Relaxed structures: F-43m AlP(110) on Fd-3m Ca2Ta2O7(110)

4 cells of AlP(110) on 1 of Ca2Ta2O7(110), with [1-10] along [1-10]; the film is strained by −4.7% and −4.7% in the plane and +3.2% along its normal. The learned potential PET-MAD placed the film on the substrate, for up to three pairs of terminations. DFT then relaxed up to 6 Å on each side of the interface, with the rest of the substrate held and the rest of the film rigid, and the same atoms of each slab alone.

The interface (40 Al, 20 Ca, 70 O, 40 P and 20 Ta atoms), relaxed in r2SCAN+rVV10:
190
Lattice="7.3624 0 0 0 10.412 0 0 0 53.76" pbc="T T F"
O 1.496 2.85 7.311
O 5.858 2.854 7.314
Ta 7.36 3.796 7.81
Ca 3.674 3.957 7.82
O 1.374 5.404 8.069
O 5.997 5.409 8.068
O 3.683 6.171 9.228
Ca 1.878 1.303 9.432
Ca 5.479 1.301 9.435
O 0.001 7.269 9.537
O 3.678 2.781 9.578
O 7.361 3.283 9.61
Ta 1.757 6.418 9.623
Ta 5.605 6.418 9.624
O 3.68 10.106 9.567
O 7.361 0.306 9.762
O 2.258 7.916 10.778
O 5.108 7.92 10.779
O 1.47 5.216 11.007
O 5.891 5.217 11.008
Ta 3.681 9.238 11.185
Ca 0 9.182 11.317
Ta 0 3.818 11.483
Ca 3.681 3.782 11.54
O 2.255 0.044 11.845
O 5.104 0.046 11.847
O 1.455 2.666 11.829
O 5.905 2.667 11.828
O 0 0.595 13.241
Ta 1.841 1.302 13.241
Ta 5.522 1.302 13.241
O 3.681 2.008 13.241
O 0 4.611 13.241
O 3.681 5.206 13.241
Ca 1.841 6.508 13.241
Ca 5.522 6.508 13.241
O 0 7.809 13.241
O 3.681 8.404 13.241
O 2.261 0 14.661
O 5.101 0 14.661
O 1.42 2.603 14.661
O 5.943 2.603 14.661
Ta 0 3.905 15.082
Ca 3.681 3.905 15.082
Ca 0 9.111 15.082
Ta 3.681 9.111 15.082
O 1.42 5.206 15.503
O 5.943 5.206 15.503
O 2.261 7.809 15.503
O 5.101 7.809 15.503
O 0 0 16.923
Ca 1.841 1.302 16.923
Ca 5.522 1.302 16.923
O 3.681 2.603 16.923
O 0 3.198 16.923
O 3.681 5.801 16.923
Ta 1.841 6.508 16.923
Ta 5.522 6.508 16.923
O 0 7.214 16.923
O 3.681 9.817 16.923
O 1.42 5.206 18.343
O 5.943 5.206 18.343
O 2.261 7.809 18.343
O 5.101 7.809 18.343
Ta 0 3.905 18.763
Ca 3.681 3.905 18.763
Ca 0 9.111 18.763
Ta 3.681 9.111 18.763
O 2.261 0 19.184
O 5.101 0 19.184
O 1.42 2.603 19.184
O 5.943 2.603 19.184
Ca 1.887 6.614 20.541
Ca 5.475 6.614 20.539
O 0.001 0.627 20.578
Ta 1.853 1.264 20.573
Ta 5.513 1.262 20.574
O 3.681 2.039 20.583
O 0.002 4.574 20.63
O 3.682 5.231 20.585
O 0 7.837 20.61
O 3.68 8.451 20.591
O 2.259 0.039 21.992
O 5.101 0.034 21.985
O 1.444 2.613 22.041
O 5.92 2.616 22.035
Ca 3.685 3.78 22.289
Ta 0 3.762 22.411
Ca 7.359 9.203 22.499
Ta 3.682 9.242 22.636
O 1.489 5.212 22.765
O 5.875 5.211 22.765
O 2.232 7.922 22.916
O 5.13 7.921 22.918
O 7.356 0.346 24.019
Ta 1.768 6.446 24.091
Ta 5.597 6.446 24.092
O 0 7.268 24.248
O 3.685 2.756 24.292
O 3.681 10.039 24.276
Ca 1.899 1.237 24.413
O 0.003 3.406 24.355
Ca 5.46 1.231 24.47
O 3.681 6.207 24.468
O 1.445 5.369 25.617
O 5.917 5.367 25.618
Ca 3.683 4.1 25.984
Ta 0.002 4.069 26.19
O 1.455 3.017 26.858
O 5.909 3.01 26.85
P 3.685 0.629 27.944
P 0.002 0.352 28.062
Al 1.735 1.859 28.238
Al 5.633 1.86 28.239
P 3.682 5.896 28.195
P 0.001 5.826 28.254
Al 1.844 7.052 28.789
Al 5.521 7.052 28.79
Al 3.684 10.067 30.082
P 1.84 3.231 30.212
P 5.528 3.232 30.213
Al 3.683 4.625 30.232
Al 0.002 9.992 30.219
Al 0.003 4.612 30.326
P 1.867 8.632 30.406
P 5.5 8.631 30.407
P 3.684 0.701 32.243
P 0.003 0.731 32.286
Al 1.856 2.102 32.279
Al 5.512 2.102 32.279
P 0.003 5.925 32.274
P 3.684 5.868 32.25
Al 1.869 7.292 32.325
Al 5.499 7.292 32.326
P 1.844 3.332 34.289
P 5.525 3.332 34.289
Al 0.003 4.704 34.289
Al 3.684 4.704 34.289
P 1.844 8.538 34.289
P 5.525 8.538 34.289
Al 0.003 9.91 34.289
Al 3.684 9.91 34.289
P 0.004 0.729 36.283
P 3.685 0.729 36.283
Al 1.843 2.101 36.282
Al 5.524 2.101 36.282
P 0.004 5.935 36.283
P 3.685 5.935 36.283
Al 1.843 7.307 36.282
Al 5.524 7.307 36.282
P 1.844 3.332 38.277
P 5.525 3.332 38.277
Al 0.003 4.704 38.276
Al 3.684 4.704 38.276
P 1.844 8.538 38.277
P 5.525 8.538 38.277
Al 0.003 9.91 38.276
Al 3.684 9.91 38.276
P 0.004 0.729 40.27
P 3.685 0.729 40.27
Al 1.843 2.101 40.27
Al 5.524 2.101 40.27
P 0.004 5.935 40.27
P 3.685 5.935 40.27
Al 1.843 7.307 40.27
Al 5.524 7.307 40.27
Al 0.004 4.679 42.227
Al 3.685 4.679 42.227
Al 0.004 9.885 42.227
Al 3.685 9.885 42.227
P 1.845 3.3 42.287
P 5.526 3.3 42.287
P 1.845 8.506 42.287
P 5.526 8.506 42.287
P 0.006 0.728 44.206
P 3.688 0.728 44.206
P 0.006 5.934 44.206
P 3.688 5.934 44.206
Al 1.848 2.109 44.351
Al 5.529 2.109 44.351
Al 1.848 7.315 44.351
Al 5.529 7.315 44.351
Al 0.002 4.291 45.822
Al 3.683 4.291 45.822
Al 0.002 9.497 45.822
Al 3.683 9.497 45.822
P 1.844 3.147 46.476
P 5.525 3.147 46.476
P 1.844 8.353 46.476
P 5.525 8.353 46.476

The strained slab of F-43m AlP(110) alone (40 Al and 40 P atoms), relaxed in r2SCAN+rVV10:
80
Lattice="7.3624 0 0 0 10.412 0 0 0 32" pbc="T T F"
P 0.008 0.565 6.768
P 3.689 0.565 6.768
P 0.008 5.771 6.768
P 3.689 5.771 6.768
Al 1.848 1.73 7.413
Al 5.53 1.73 7.413
Al 1.849 6.936 7.413
Al 5.53 6.935 7.413
Al 0.008 4.751 8.901
Al 3.69 4.751 8.901
Al 0.008 9.957 8.901
Al 3.69 9.957 8.901
P 1.849 3.358 9.045
P 5.53 3.358 9.045
P 1.849 8.565 9.045
P 5.53 8.564 9.045
P 0.008 0.718 10.976
P 3.689 0.718 10.976
Al 1.848 2.11 11.035
Al 5.529 2.11 11.035
P 0.008 5.924 10.976
P 3.689 5.924 10.976
Al 1.848 7.316 11.035
Al 5.53 7.316 11.035
P 1.848 3.355 13.008
P 5.529 3.355 13.008
Al 0.007 4.728 13.008
Al 3.688 4.728 13.008
P 1.848 8.561 13.008
P 5.529 8.561 13.008
Al 0.007 9.934 13.008
Al 3.688 9.934 13.008
P 0.008 0.752 15.002
P 3.689 0.752 15.002
Al 1.847 2.125 15.002
Al 5.529 2.125 15.002
P 0.008 5.958 15.002
P 3.689 5.958 15.002
Al 1.847 7.331 15.002
Al 5.529 7.331 15.002
P 1.848 3.355 16.996
P 5.529 3.355 16.996
Al 0.007 4.728 16.996
Al 3.688 4.728 16.996
P 1.848 8.561 16.996
P 5.529 8.561 16.996
Al 0.007 9.934 16.996
Al 3.688 9.934 16.996
P 0.008 0.752 18.99
P 3.689 0.752 18.99
Al 1.847 2.125 18.989
Al 5.529 2.125 18.989
P 0.008 5.958 18.99
P 3.689 5.958 18.99
Al 1.847 7.331 18.989
Al 5.529 7.331 18.989
Al 0.008 4.702 20.946
Al 3.689 4.702 20.946
Al 0.008 9.908 20.946
Al 3.689 9.908 20.946
P 1.849 3.323 21.006
P 5.53 3.323 21.006
P 1.849 8.529 21.006
P 5.53 8.529 21.006
P 0.011 0.752 22.926
P 3.692 0.752 22.926
P 0.011 5.958 22.926
P 3.692 5.958 22.926
Al 1.852 2.132 23.07
Al 5.533 2.132 23.07
Al 1.852 7.339 23.07
Al 5.533 7.339 23.07
Al 0.006 4.314 24.541
Al 3.688 4.314 24.541
Al 0.006 9.521 24.541
Al 3.688 9.521 24.541
P 1.848 3.17 25.196
P 5.529 3.17 25.196
P 1.848 8.376 25.196
P 5.529 8.376 25.196
